Relaxed structures from a DFT study of Na on Si's site in SiC (P63mc)

They can include metastable forms and reference structures, such as a clean host or a free molecule. Learned potentials proposed many of the starting structures, and made any amorphous part.

A periodic cell (C48NaSi47, charge -3), relaxed in r2SCAN:
96
Lattice="0 0 10.0772 9.2335 5.3309 0 0 10.6619 0" pbc="T T T"
Si 3.079 5.332 0.003
Si 6.157 10.662 0.003
C 1.538 2.666 1.887
C 4.617 2.665 1.885
C 0.001 5.331 1.885
C 3.078 5.332 1.894
C 6.154 5.33 1.886
C 1.54 7.997 1.886
C 4.617 7.997 1.885
C 7.696 7.999 1.886
C 3.077 10.66 1.886
C 6.156 10.661 1.893
C 7.692 13.328 1.887
C 9.232 5.331 2.157
Si 3.07 1.772 2.51
Si 1.538 4.437 2.511
Si 4.62 4.444 2.511
Si 7.718 4.457 2.534
Si 3.073 7.111 2.511
Si 6.162 7.104 2.51
Si 9.232 7.079 2.535
Si 1.512 9.787 2.534
Si 4.611 9.775 2.511
Si 7.695 9.768 2.511
Si 6.158 12.441 2.511
Si 9.232 12.447 2.51
C 3.071 1.773 4.413
C 4.607 4.436 4.407
C 7.663 4.425 4.444
C 1.538 4.453 4.407
C -0.001 7.115 4.413
C 3.087 7.104 4.407
C 6.16 7.105 4.413
C 9.232 7.142 4.444
C 1.566 9.756 4.444
C 4.625 9.767 4.407
C 7.696 9.784 4.407
C 6.145 12.434 4.407
Si 1.531 2.678 5.045
Si 4.609 2.661 5.04
Si 0.001 5.34 5.04
Si 3.079 5.332 5.038
Si 6.148 5.319 5.046
Si 9.232 5.331 5.036
Si 1.553 7.997 5.046
Si 4.625 7.992 5.041
Si 7.701 8.009 5.046
Si 3.084 10.648 5.045
Si 6.156 10.661 5.038
Si 7.68 13.328 5.046
C 0 0 6.939
C 1.54 2.685 6.91
C 4.611 2.662 6.928
C 0.001 5.337 6.928
C 3.078 5.33 6.923
C 6.137 5.323 6.911
C 1.554 7.984 6.911
C 4.622 7.994 6.928
C 7.691 8.016 6.911
C 3.095 10.653 6.91
C 6.156 10.663 6.922
C 7.679 13.316 6.911
Si 1.566 0.904 7.579
Si 0 3.55 7.558
Si 3.075 3.554 7.574
Si 6.16 3.557 7.558
Si 1.543 6.222 7.574
Si 4.619 6.217 7.574
Si 7.669 6.235 7.58
Si 0.001 8.855 7.58
Si 3.074 8.887 7.558
Si 6.16 8.886 7.573
Si 4.616 11.547 7.574
Si 7.694 11.554 7.574
C 1.8 1.04 9.34
C 7.44 6.369 9.343
C 0.002 8.59 9.343
C 0 3.549 9.45
C 3.074 8.887 9.45
C 3.106 3.592 9.464
C 6.163 3.558 9.45
C 1.561 6.176 9.464
C 4.572 6.226 9.464
C 6.128 8.925 9.463
C 7.678 11.509 9.463
C 4.666 11.555 9.463
Na 0.005 0.003 10.031
Si 1.568 2.654 10.052
Si 4.624 2.67 10.065
Si 0 5.322 10.065
Si 6.154 5.362 10.051
Si 1.514 7.978 10.051
Si 4.608 8.002 10.065
Si 7.666 7.985 10.051
Si 3.082 10.694 10.051
Si 7.721 13.31 10.052

A periodic cell (C48NaSi47, charge -1, atomic moments summing to 1.1 μB), relaxed in r2SCAN:
96
Lattice="0 0 10.0772 9.2335 5.3309 0 0 10.6619 0" pbc="T T T"
Si 4.613 2.663 -0.001
Si 0.011 5.328 0
Si 3.086 5.337 0.01
Si 6.112 5.327 0.016
Si 1.579 7.975 0.013
Si 4.62 8.008 -0.001
Si 7.696 8.043 0.012
Si 6.165 10.668 0.011
Si 7.669 13.293 0.018
C 1.537 2.661 1.887
C 4.616 2.666 1.889
C 0 5.331 1.887
C 3.076 5.334 1.895
C 6.151 5.327 1.897
C 1.541 7.998 1.895
C 4.617 7.997 1.886
C 7.698 7.998 1.893
C 3.073 10.662 1.888
C 6.156 10.66 1.895
C 7.69 13.326 1.899
C 9.216 5.32 2.118
Si -0.001 1.742 2.532
Si 3.07 1.773 2.517
Si 1.536 4.434 2.515
Si 4.613 4.441 2.522
Si 7.711 4.453 2.546
Si 3.077 7.11 2.522
Si 6.158 7.107 2.515
Si 1.508 9.79 2.533
Si 4.608 9.775 2.515
Si 7.695 9.772 2.522
Si 6.151 12.437 2.523
Si 9.232 12.441 2.518
C 0 1.802 4.441
C 3.07 1.773 4.415
C 4.604 4.436 4.413
C 7.664 4.425 4.45
C 1.538 4.452 4.407
C 3.087 7.103 4.413
C 6.161 7.104 4.412
C 1.56 9.76 4.442
C 4.623 9.768 4.408
C 7.695 9.786 4.413
C 6.143 12.432 4.414
C 9.232 12.445 4.414
Si 1.534 2.678 5.041
Si 4.606 2.66 5.042
Si 0.003 5.339 5.036
Si 3.076 5.33 5.038
Si 6.144 5.32 5.036
Si 9.23 5.329 5.024
Si 1.552 7.995 5.035
Si 4.625 7.995 5.036
Si 7.701 8.009 5.032
Si 3.085 10.651 5.041
Si 6.153 10.661 5.038
Si 7.679 13.323 5.038
C 1.541 2.685 6.908
C 4.613 2.663 6.932
C 0.003 5.335 6.926
C 3.08 5.332 6.925
C 6.137 5.327 6.913
C 1.556 7.986 6.911
C 4.621 7.997 6.926
C 7.695 8.017 6.908
C 3.095 10.653 6.908
C 6.156 10.662 6.925
C 7.681 13.312 6.915
C 0.007 0.005 6.96
Si 7.669 6.24 7.515
Si 0.004 8.853 7.517
Si 1.585 0.915 7.573
Si 0.007 3.554 7.553
Si 3.076 3.556 7.568
Si 6.155 3.554 7.552
Si 1.546 6.218 7.556
Si 4.614 6.223 7.559
Si 3.082 8.89 7.554
Si 6.159 8.89 7.556
Si 4.616 11.547 7.568
Si 7.695 11.543 7.56
C 1.782 1.028 9.344
C 7.405 6.393 9.337
C 0.006 8.548 9.339
C 0.014 3.558 9.45
C 3.1 3.594 9.461
C 6.161 3.558 9.451
C 1.558 6.199 9.451
C 4.59 6.237 9.456
C 3.089 8.894 9.45
C 6.148 8.915 9.452
C 4.66 11.549 9.461
C 7.698 11.52 9.456
Na 9.207 5.318 9.988
Si 1.569 2.655 10.063
Si 3.084 10.692 10.064

A periodic cell (C48NaSi47, charge +1, atomic moments summing to 1.1 μB), relaxed in r2SCAN:
96
Lattice="0 0 10.0772 9.2335 5.3309 0 0 10.6619 0" pbc="T T T"
Si 1.557 2.721 0.012
Si 4.614 2.665 -0.001
Si 3.082 5.334 0.006
Si 6.107 5.314 0.015
Si 1.58 7.962 0.012
Si 7.69 8.049 0.016
Si 3.129 10.645 0.013
Si 6.157 10.66 0.007
Si 7.657 13.287 0.011
C 1.537 2.672 1.892
C 4.611 2.663 1.883
C 3.077 5.332 1.886
C 6.148 5.327 1.893
C 1.544 7.995 1.891
C 4.621 7.993 1.883
C 7.695 8.005 1.894
C 3.081 10.658 1.892
C 6.154 10.661 1.886
C 9.232 10.669 1.883
C 7.687 13.325 1.891
C 9.227 5.333 2.206
Si 3.074 1.777 2.52
Si 4.604 4.435 2.523
Si 1.535 4.455 2.521
Si 3.086 7.103 2.522
Si 6.154 7.107 2.521
Si 4.623 9.766 2.522
Si 7.694 9.786 2.523
Si 6.143 12.434 2.521
Si 9.231 12.441 2.52
Si 7.657 4.423 2.555
Si 9.231 7.147 2.554
Si 1.569 9.754 2.551
C 3.074 1.776 4.41
C 4.609 4.438 4.409
C 1.537 4.452 4.407
C 3.085 7.104 4.407
C 6.157 7.107 4.412
C 9.232 7.124 4.45
C 1.55 9.767 4.447
C 4.622 9.768 4.407
C 7.694 9.782 4.409
C 6.146 12.435 4.407
C 9.232 12.443 4.41
C 7.68 4.435 4.451
Si 0 0 5.049
Si 1.546 2.683 5.034
Si 4.613 2.664 5.036
Si -0.001 5.336 5.036
Si 3.077 5.332 5.034
Si 6.138 5.33 5.037
Si 1.548 7.983 5.034
Si 4.619 7.995 5.037
Si 7.687 8.012 5.036
Si 3.094 10.661 5.033
Si 6.154 10.662 5.034
Si 7.682 13.313 5.035
C 1.542 2.685 6.908
C 4.615 2.665 6.924
C 0 5.334 6.924
C 3.078 5.332 6.919
C 6.141 5.326 6.913
C 1.552 7.986 6.909
C 4.618 7.996 6.925
C 7.692 8.012 6.912
C 3.095 10.656 6.908
C 6.155 10.661 6.919
C 7.68 13.315 6.909
C 0.003 10.661 6.984
Si 1.58 0.915 7.515
Si 0.002 3.558 7.546
Si 6.154 3.552 7.546
Si 1.543 6.214 7.549
Si 7.661 6.24 7.52
Si 3.08 8.885 7.546
Si 6.152 8.891 7.55
Si 4.625 11.551 7.549
Si 9.232 14.168 7.517
Si 3.084 3.562 7.55
Si 4.609 6.221 7.55
Si 7.691 11.543 7.55
C 1.832 1.06 9.343
C 9.232 13.881 9.345
C 0.003 3.557 9.447
C 3.098 3.579 9.448
C 1.55 6.198 9.446
C 4.592 6.226 9.448
C 7.419 6.382 9.356
C 3.082 8.884 9.447
C 6.141 8.903 9.447
C 7.684 11.52 9.448
C 4.64 11.554 9.447
C 6.156 14.215 9.447
Na 0.021 10.653 10.033
Si 0 5.335 10.075
Si 4.62 7.994 10.076

A periodic cell (C48NaSi47, charge +3, atomic moments summing to 1.1 μB), relaxed in r2SCAN:
96
Lattice="0 0 10.0772 9.2335 5.3309 0 0 10.6619 0" pbc="T T T"
Si 1.436 2.781 0.015
Si 3.043 5.287 0.014
Si 0.001 5.445 0.02
Si 1.586 7.945 0.003
Si 4.662 7.97 0.024
Si 7.803 8.117 0.011
Si 6.188 10.615 0.014
Si 4.571 13.299 0.025
Si 7.646 13.263 0.001
Si 5.872 5.161 0.119
Si 3.346 10.498 0.115
Na 9.132 15.579 0.302
C 1.525 2.672 1.89
C 4.611 2.663 1.895
C 3.077 5.327 1.889
C 6.175 5.343 1.893
C 0 5.369 1.897
C 1.541 8.008 1.88
C 4.622 7.994 1.893
C 7.71 8.002 1.884
C 3.059 10.675 1.894
C 6.155 10.656 1.888
C 7.692 13.338 1.88
C 0.001 0.01 2.347
Si 3.061 1.799 2.534
Si 1.524 4.46 2.531
Si -0.001 7.123 2.538
Si 3.081 7.101 2.527
Si 6.17 7.131 2.532
Si 7.707 9.791 2.529
Si 6.149 12.431 2.527
Si -0.001 1.831 2.583
Si 4.581 4.426 2.555
Si 1.578 9.739 2.593
Si 4.647 9.758 2.553
Si 7.651 15.068 2.603
C 3.068 1.778 4.421
C 4.624 4.441 4.433
C 1.536 4.452 4.414
C -0.001 7.126 4.416
C 3.087 7.093 4.406
C 6.166 7.109 4.419
C 1.576 9.749 4.447
C 4.608 9.771 4.432
C 7.696 9.784 4.412
C 6.145 12.424 4.407
C -0.001 1.794 4.458
C 7.656 15.079 4.451
Si 1.535 2.683 5.043
Si 0 5.347 5.033
Si 3.076 5.326 5.042
Si 1.559 7.976 5.036
Si 4.616 7.985 5.041
Si 7.699 8.016 5.042
Si 0.001 10.633 4.975
Si 6.157 10.656 5.04
Si 4.617 13.316 5.042
Si 7.675 13.305 5.038
Si 6.156 5.339 5.062
Si 3.077 10.668 5.061
C 0 10.579 6.82
C 1.527 2.683 6.924
C 3.09 5.312 6.931
C 0.001 5.361 6.914
C 1.57 7.97 6.904
C 4.617 7.986 6.933
C 7.707 8.019 6.921
C 6.142 10.644 6.929
C 4.616 13.318 6.934
C 7.663 13.298 6.905
C 6.181 5.341 6.972
C 3.054 10.671 6.97
Si 1.449 0.871 7.455
Si 1.554 6.211 7.543
Si 4.621 6.211 7.542
Si 7.787 6.207 7.451
Si 0 8.813 7.458
Si 3.079 8.878 7.532
Si 6.16 8.867 7.549
Si 4.614 11.541 7.541
Si 7.68 11.538 7.541
Si 6.156 14.21 7.532
Si 3.075 3.535 7.55
Si 0.003 3.611 7.556
C 8.53 6.63 9.143
C 0.711 1.282 9.158
C 0 8.472 9.278
C 1.579 6.22 9.44
C 4.611 6.211 9.448
C 6.179 8.839 9.45
C 3.087 8.879 9.441
C 4.619 11.54 9.448
C 7.651 11.54 9.439
C 6.15 14.208 9.442
C 3.056 3.507 9.453
C 0.005 3.773 9.462

A periodic cell (C48NaSi47, charge -2, atomic moments summing to 0.5 μB), relaxed in r2SCAN:
96
Lattice="0 0 10.0772 9.2335 5.3309 0 0 10.6619 0" pbc="T T T"
Si 3.082 5.337 0.01
Si 6.163 10.661 0.01
C 1.539 2.668 1.887
C 4.614 2.664 1.887
C 0.001 5.335 1.886
C 3.077 5.334 1.896
C 6.154 5.327 1.891
C 1.543 8.001 1.89
C 4.621 7.996 1.886
C 7.7 7.998 1.89
C 3.08 10.661 1.887
C 6.158 10.66 1.896
C 7.691 13.327 1.89
C 9.231 5.33 2.139
Si 0.004 1.751 2.536
Si 3.068 1.772 2.514
Si 1.537 4.439 2.514
Si 4.616 4.44 2.517
Si 7.715 4.454 2.538
Si 0 7.116 2.514
Si 3.077 7.112 2.517
Si 6.162 7.104 2.514
Si 1.518 9.79 2.536
Si 4.612 9.774 2.514
Si 7.697 9.771 2.517
Si 6.153 12.44 2.517
C -0.001 1.811 4.442
C 3.071 1.773 4.414
C 4.606 4.435 4.409
C 7.665 4.426 4.444
C 1.538 4.454 4.407
C -0.001 7.115 4.413
C 3.088 7.104 4.41
C 6.161 7.104 4.413
C 1.567 9.757 4.442
C 4.626 9.767 4.407
C 7.696 9.785 4.41
C 6.144 12.434 4.409
Si 0.002 0.001 5.017
Si 1.534 2.679 5.043
Si 4.607 2.66 5.043
Si 0.001 5.34 5.04
Si 3.077 5.331 5.039
Si 6.146 5.319 5.039
Si 1.553 7.996 5.04
Si 4.625 7.994 5.04
Si 7.701 8.01 5.04
Si 3.087 10.651 5.043
Si 6.155 10.662 5.039
Si 7.679 13.325 5.039
C 0.005 0.003 6.936
C 1.539 2.685 6.91
C 4.609 2.661 6.933
C -0.001 5.336 6.929
C 3.077 5.33 6.926
C 6.135 5.322 6.91
C 1.552 7.985 6.911
C 4.62 7.994 6.929
C 7.691 8.014 6.911
C 3.094 10.652 6.91
C 6.154 10.662 6.926
C 7.676 13.314 6.91
Si 7.669 6.229 7.54
Si 9.229 14.189 7.542
Si 1.573 0.909 7.571
Si 0.002 3.551 7.555
Si 3.072 3.553 7.575
Si 6.154 3.553 7.554
Si 1.541 6.223 7.567
Si 4.616 6.218 7.568
Si 3.076 8.888 7.556
Si 6.159 8.886 7.567
Si 4.612 11.546 7.574
Si 7.693 11.55 7.569
C 1.793 1.036 9.342
C 7.423 6.37 9.336
C 9.228 13.908 9.336
C 6.154 3.552 9.449
C 0.008 3.555 9.45
C 3.1 3.598 9.465
C 1.556 6.197 9.459
C 4.582 6.229 9.459
C 3.083 8.891 9.45
C 6.144 8.911 9.458
C 4.663 11.547 9.465
C 7.685 11.514 9.46
Na 9.232 5.331 10.016
Si 1.569 2.657 10.059
Si 4.613 2.663 10.072
Si 0.004 5.328 10.072
Si 6.131 5.337 10.073
Si 1.546 7.986 10.072
Si 4.616 8.002 10.072
Si 7.69 8.01 10.073
Si 3.085 10.691 10.059
Si 7.69 13.303 10.072

A periodic cell (C48NaSi47, atomic moments summing to 1.6 μB), relaxed in r2SCAN:
96
Lattice="0 0 10.0772 9.2335 5.3309 0 0 10.6619 0" pbc="T T T"
Si 1.554 2.702 0.007
Si 3.079 5.334 0.008
Si 6.12 5.327 0.006
Si 1.565 7.97 0.007
Si 7.684 8.033 0.006
Si 3.117 10.656 0.007
Si 6.159 10.661 0.008
Si 7.674 13.297 0.006
C 1.539 2.67 1.893
C 4.614 2.664 1.885
C 3.077 5.33 1.89
C 6.149 5.328 1.892
C 1.544 7.993 1.893
C 4.618 7.995 1.884
C 7.694 8.003 1.892
C 3.082 10.659 1.893
C 6.154 10.662 1.89
C 9.232 10.665 1.884
C 7.689 13.324 1.892
C 9.231 5.33 2.173
Si 3.076 1.777 2.518
Si 1.536 4.449 2.52
Si 4.61 4.438 2.52
Si 7.675 4.431 2.542
Si 3.082 7.103 2.52
Si 6.155 7.107 2.518
Si 9.231 7.127 2.542
Si 1.554 9.762 2.542
Si 4.62 9.768 2.52
Si 7.692 9.78 2.52
Si 6.148 12.436 2.52
Si 9.232 12.439 2.518
C -0.001 1.796 4.443
C 3.075 1.776 4.411
C 4.609 4.437 4.409
C 7.677 4.433 4.443
C 1.537 4.451 4.408
C -0.001 7.111 4.412
C 3.085 7.103 4.409
C 6.157 7.107 4.412
C 1.555 9.764 4.443
C 4.623 9.768 4.408
C 7.694 9.783 4.409
C 6.147 12.435 4.409
Si 0 0 5.037
Si 1.542 2.679 5.035
Si 4.613 2.664 5.038
Si 0 5.335 5.038
Si 3.078 5.33 5.036
Si 6.142 5.327 5.036
Si 1.549 7.987 5.035
Si 4.62 7.995 5.038
Si 7.691 8.01 5.035
Si 3.091 10.658 5.035
Si 6.155 10.663 5.036
Si 7.685 13.318 5.036
C 1.54 2.683 6.911
C 4.614 2.664 6.927
C 0 5.335 6.926
C 3.077 5.332 6.921
C 6.14 5.325 6.912
C 1.553 7.987 6.911
C 4.62 7.995 6.926
C 7.693 8.013 6.911
C 3.093 10.655 6.911
C 6.156 10.662 6.921
C 7.681 13.317 6.912
C -0.001 0 6.961
Si 1.571 0.907 7.53
Si 7.664 6.238 7.534
Si 0.001 8.849 7.534
Si 0 3.556 7.551
Si 3.08 3.558 7.557
Si 6.155 3.554 7.551
Si 1.542 6.217 7.557
Si 4.612 6.219 7.558
Si 3.08 8.884 7.551
Si 6.155 8.889 7.557
Si 4.621 11.55 7.557
Si 7.692 11.546 7.559
C 1.819 1.05 9.347
C 0.002 3.557 9.448
C 6.158 3.555 9.448
C 7.425 6.378 9.352
C 0.003 8.572 9.352
C 3.082 8.884 9.449
C 3.097 3.578 9.452
C 1.551 6.193 9.451
C 4.584 6.225 9.453
C 6.138 8.91 9.451
C 7.683 11.519 9.453
C 4.645 11.554 9.452
Na 0.01 0.006 10.017
Si 4.617 2.666 10.075
Si 4.618 7.995 10.074
Si 9.232 10.664 10.074

A periodic cell (C48NaSi47, charge +2, atomic moments summing to 0.5 μB), relaxed in r2SCAN:
96
Lattice="0 0 10.0772 9.2335 5.3309 0 0 10.6619 0" pbc="T T T"
Si 1.562 2.721 0.013
Si 0.006 5.328 0.002
Si 3.087 5.319 0.012
Si 6.11 5.317 0.02
Si 1.583 7.954 0.015
Si 4.611 7.998 0.004
Si 7.7 8.05 0.022
Si 3.136 10.649 0.015
Si 6.172 10.664 0.015
Si 4.63 13.325 0.004
Si 7.659 13.289 0.017
C 1.54 2.67 1.89
C 0.002 5.337 1.884
C 3.079 5.331 1.886
C 6.151 5.33 1.895
C 1.543 7.999 1.891
C 4.619 7.995 1.884
C 7.695 8.005 1.897
C 3.078 10.661 1.893
C 6.155 10.662 1.888
C 4.616 13.325 1.885
C 7.69 13.329 1.893
C 9.23 5.334 2.215
Si 3.079 1.78 2.522
Si 4.608 4.436 2.524
Si 1.538 4.454 2.522
Si 3.084 7.103 2.522
Si 6.152 7.111 2.523
Si 4.622 9.769 2.522
Si 7.696 9.788 2.525
Si 6.148 12.435 2.524
Si 9.232 12.44 2.521
Si 0.001 1.825 2.553
Si 7.656 4.422 2.555
Si 1.575 9.754 2.555
C 3.078 1.776 4.411
C 1.538 4.447 4.407
C 4.612 4.437 4.408
C 3.081 7.104 4.405
C 6.154 7.108 4.412
C 4.618 9.77 4.407
C 7.693 9.78 4.41
C 6.15 12.435 4.408
C 9.232 12.438 4.41
C 0.001 1.788 4.45
C 7.685 4.436 4.452
C 1.546 9.768 4.455
Si 1.549 2.678 5.033
Si 0.001 5.331 5.035
Si 3.077 5.33 5.029
Si 6.139 5.33 5.032
Si 1.544 7.982 5.032
Si 4.614 7.996 5.033
Si 7.687 8.007 5.031
Si 3.092 10.663 5.035
Si 6.153 10.66 5.031
Si 4.616 13.325 5.036
Si 7.686 13.312 5.035
Si 9.231 5.333 5.055
C 1.546 2.686 6.911
C 0 5.33 6.921
C 3.076 5.33 6.913
C 6.132 5.322 6.91
C 1.549 7.983 6.908
C 4.613 7.998 6.921
C 7.69 8.024 6.91
C 3.094 10.657 6.913
C 6.156 10.662 6.915
C 4.617 13.326 6.923
C 7.681 13.311 6.913
C 9.231 5.332 6.995
Si 1.576 0.915 7.515
Si 0.004 3.557 7.544
Si 3.086 3.561 7.548
Si 1.54 6.21 7.548
Si 4.602 6.224 7.542
Si 7.641 6.249 7.518
Si 3.073 8.884 7.542
Si 6.145 8.892 7.542
Si 7.692 11.538 7.55
Si 4.626 11.55 7.547
Si 6.154 14.211 7.543
Si 9.228 14.168 7.517
C 1.831 1.056 9.347
C 7.39 6.401 9.349
C 0.005 3.553 9.444
C 3.106 3.567 9.444
C 6.162 3.559 9.443
C 1.552 6.191 9.441
C 4.583 6.236 9.439
C 0.001 8.552 9.351
C 3.071 8.888 9.444
C 6.132 8.895 9.438
C 4.648 11.548 9.444
C 7.694 11.522 9.446
Na 0.003 0.006 10.03

A periodic cell (C48NaSi47, charge -3), relaxed in r2SCAN:
96
Lattice="0 0 10.0772 9.2335 5.3309 0 0 10.6619 0" pbc="T T T"
Si 1.566 2.681 0.029
Si 4.623 2.678 0.009
Si -0.001 5.313 0.01
Si 3.092 5.33 0.009
Si 6.172 5.34 0.01
Si 1.531 7.983 0.009
Si 4.611 8.009 0.009
Si 7.667 8.013 0.028
Si 0.001 10.63 0.029
Si 3.062 10.67 0.01
Si 6.141 10.661 0.009
Si 7.703 13.316 0.009
C 1.765 2.796 1.798
C 7.465 8.128 1.797
C 0 10.399 1.797
C 6.165 5.336 1.891
C 3.105 5.363 1.893
C 1.553 7.951 1.893
C 4.573 8.005 1.893
C 3.068 10.665 1.89
C 6.123 10.697 1.893
C 9.231 10.651 1.891
C 4.66 13.335 1.892
C 7.68 13.286 1.893
Si 3.073 1.813 2.494
Si 1.568 4.42 2.495
Si 4.626 4.448 2.507
Si 3.076 7.107 2.511
Si 6.157 7.144 2.494
Na 9.23 7.107 2.525
Si 1.504 9.755 2.494
Si 4.601 9.78 2.507
Si 7.661 9.752 2.494
Si 6.154 12.438 2.511
Si 9.231 12.423 2.507
Si 7.728 15.088 2.494
C 3.078 1.781 4.411
C 1.542 4.44 4.411
C 4.619 4.443 4.41
C -0.001 7.104 4.41
C 3.077 7.108 4.41
C 6.154 7.113 4.411
C 1.534 9.769 4.41
C 4.612 9.774 4.41
C 7.688 9.771 4.41
C 6.155 12.438 4.41
C 7.698 15.1 4.411
C 9.232 7.107 4.698
Si 4.613 2.663 5.027
Si -0.001 5.318 5.022
Si 3.074 5.328 5.027
Si 6.167 5.337 5.022
Si 1.539 8 5.027
Si 4.62 7.994 5.027
Si 3.066 10.668 5.022
Si 6.159 10.66 5.027
Si 7.695 13.33 5.027
Si 0 0.031 5.057
Si 1.512 2.649 5.058
Si 7.721 7.98 5.057
C 0 5.326 6.921
C 3.086 5.337 6.916
C 6.16 5.332 6.92
C 1.541 7.985 6.916
C 4.607 8 6.916
C 3.074 10.664 6.921
C 6.147 10.668 6.916
C 4.627 13.331 6.916
C 7.694 13.317 6.916
C 1.57 2.683 6.963
C 7.663 8.014 6.963
C 0.001 10.626 6.963
Si 1.533 0.892 7.572
Si 0.001 3.545 7.572
Si 3.097 3.564 7.563
Si 1.543 6.211 7.554
Si 4.623 6.226 7.555
Si 7.703 6.223 7.572
Si 0.002 8.864 7.563
Si 3.071 8.886 7.555
Si 6.138 8.896 7.563
Si 7.693 11.543 7.555
Si 4.612 11.556 7.555
Si 6.165 14.217 7.555
C 3.114 3.574 9.423
C 1.544 6.207 9.45
C 0.002 8.845 9.423
C 3.066 8.887 9.45
C 6.122 8.905 9.423
C 7.691 11.539 9.45
C 1.537 0.891 9.458
C 0.001 3.55 9.458
C 4.626 6.23 9.45
C 7.7 6.222 9.458
C 4.61 11.56 9.45
C 6.17 14.218 9.45

A periodic cell (C48NaSi47, charge -1, atomic moments summing to 1.1 μB), relaxed in r2SCAN:
96
Lattice="0 0 10.0772 9.2335 5.3309 0 0 10.6619 0" pbc="T T T"
Si 1.576 2.686 0.023
Si 4.624 2.676 0.003
Si 0.002 5.324 0.004
Si 3.091 5.332 0.003
Si 6.166 5.337 0.001
Si 1.542 7.985 0.001
Si 4.61 8.005 0.003
Si 3.073 10.666 0.004
Si 6.147 10.67 0.001
Si 7.699 13.317 0.003
C 1.733 2.777 1.8
C 7.417 8.155 1.778
C 9.232 15.675 1.778
C 0.006 5.326 1.889
C 6.163 5.335 1.891
C 3.1 5.359 1.889
C 1.551 7.968 1.887
C 4.583 8.01 1.89
C 3.077 10.669 1.889
C 6.136 10.687 1.887
C 4.652 13.332 1.889
C 7.69 13.292 1.89
Si 3.069 1.815 2.494
Si 1.568 4.415 2.494
Si 4.619 4.443 2.516
Si 0.004 7.096 2.517
Si 3.079 7.103 2.521
Si 6.113 7.112 2.527
Na 9.184 7.081 2.503
Si 1.562 9.747 2.525
Si 4.608 9.783 2.517
Si 7.682 9.807 2.525
Si 6.152 12.443 2.521
Si 7.678 15.066 2.527
C 3.075 1.781 4.407
C 1.542 4.438 4.408
C 4.618 4.443 4.414
C 3.076 7.107 4.413
C 6.148 7.111 4.42
C 1.535 9.77 4.418
C 4.612 9.774 4.413
C 7.69 9.771 4.419
C 6.154 12.437 4.413
C 9.232 12.434 4.413
C 7.693 15.096 4.419
C 9.215 7.097 4.687
Si 1.529 2.659 5.049
Si 4.612 2.664 5.032
Si 0.007 5.321 5.032
Si 3.074 5.327 5.032
Si 6.157 5.331 5.037
Si 1.538 7.993 5.035
Si 4.61 7.998 5.037
Si 3.073 10.672 5.031
Si 6.153 10.662 5.035
Si 7.693 13.321 5.037
Si 9.23 5.335 5.064
Si 7.697 7.99 5.063
C 1.563 2.679 6.949
C 0.003 5.327 6.923
C 3.085 5.337 6.918
C 6.161 5.334 6.927
C 1.542 7.988 6.922
C 4.61 8.001 6.923
C 3.077 10.665 6.923
C 6.151 10.669 6.922
C 4.627 13.33 6.918
C 7.696 13.319 6.923
C 7.671 8.015 6.96
C 0.005 10.632 6.96
Si 1.541 0.895 7.563
Si 0.008 3.551 7.563
Si 3.099 3.565 7.559
Si 1.545 6.212 7.556
Si 4.621 6.224 7.556
Si 7.703 6.224 7.556
Si 0.004 8.865 7.558
Si 3.074 8.889 7.554
Si 6.14 8.898 7.557
Si 7.697 11.544 7.555
Si 4.614 11.558 7.556
Si 6.163 14.216 7.555
C 3.114 3.574 9.422
C 0.005 8.852 9.435
C 3.073 8.886 9.449
C 6.13 8.905 9.435
C 7.693 11.545 9.45
C 1.548 0.896 9.453
C 0.012 3.557 9.453
C 1.545 6.212 9.452
C 4.628 6.23 9.452
C 7.703 6.224 9.453
C 4.614 11.559 9.451
C 6.171 14.22 9.451
Si 7.685 8.015 10.039
Si 0.012 10.644 10.039

A periodic cell (C48NaSi47, charge +1, atomic moments summing to 1.1 μB), relaxed in r2SCAN:
96
Lattice="0 0 10.0772 9.2335 5.3309 0 0 10.6619 0" pbc="T T T"
Si 0.001 5.33 -0.001
Si 3.081 10.663 0
C 1.811 2.821 1.777
C 7.424 8.143 1.774
C 9.227 15.696 1.781
C -0.001 5.328 1.889
C 6.155 5.33 1.885
C 3.093 5.352 1.882
C 1.534 7.981 1.883
C 4.575 8.005 1.88
C 3.078 10.663 1.889
C 6.138 10.671 1.88
C 4.644 13.333 1.88
C 7.683 13.289 1.882
Na 0.011 1.79 2.528
Si 4.62 4.446 2.523
Si 1.556 4.483 2.529
Si 3.076 7.11 2.528
Si 6.112 7.1 2.522
Si 1.562 9.757 2.53
Si 4.612 9.771 2.52
Si 7.69 9.804 2.53
Si 3.127 12.432 2.527
Si 6.159 12.437 2.527
Si 9.228 12.434 2.523
Si 7.672 15.072 2.522
C 1.54 4.444 4.416
C 4.615 4.442 4.412
C 3.073 7.108 4.412
C 6.149 7.106 4.409
C 1.539 9.77 4.416
C 4.614 9.772 4.411
C 7.694 9.775 4.414
C 3.08 12.437 4.414
C 6.153 12.436 4.411
C 9.231 12.437 4.414
C 7.692 15.098 4.411
C -0.001 1.776 4.739
Si 4.621 2.667 5.038
Si 0.001 5.332 5.045
Si 3.082 5.334 5.04
Si 6.154 5.328 5.039
Si 1.537 7.991 5.041
Si 4.61 7.997 5.036
Si 3.079 10.66 5.044
Si 6.151 10.663 5.037
Si 7.691 13.32 5.039
Si 1.572 2.683 5.072
Si 7.662 8.012 5.066
Si 9.231 15.956 5.069
C 0.001 5.329 6.927
C 3.081 5.334 6.922
C 6.155 5.329 6.922
C 1.539 7.99 6.924
C 4.608 7.997 6.919
C 3.076 10.662 6.927
C 6.151 10.664 6.92
C 4.621 13.327 6.92
C 7.692 13.318 6.921
C 1.552 2.673 6.959
C 7.68 8.004 6.953
C 0 10.644 6.956
Si 6.136 8.892 7.546
Si 0 3.558 7.561
Si 3.097 3.565 7.554
Si 1.542 6.216 7.557
Si 4.619 6.223 7.552
Si 7.689 6.215 7.556
Si 3.074 8.885 7.555
Si 1.543 11.547 7.563
Si 7.692 11.544 7.554
Si 4.615 11.552 7.554
Si 6.159 14.214 7.552
Si 9.23 14.194 7.552
C 3.107 3.57 9.434
C 4.623 6.228 9.447
C -0.001 8.853 9.434
C 3.071 8.889 9.45
C 6.127 8.9 9.428
C 7.694 11.541 9.449
C 4.615 11.556 9.449
C 6.166 14.218 9.447
C 0.001 3.553 9.456
C 1.542 6.215 9.453
C 7.696 6.219 9.45
C 1.542 11.549 9.457
Si 1.561 2.676 10.032
Si 7.679 8.004 10.033
Si 0.001 10.644 10.042
Si 3.088 5.338 10.071
Si 6.156 5.332 10.072
Si 1.542 7.991 10.073
Si 4.607 8.001 10.071
Si 6.151 10.666 10.07
Si 4.629 13.331 10.071
Si 7.693 13.315 10.073
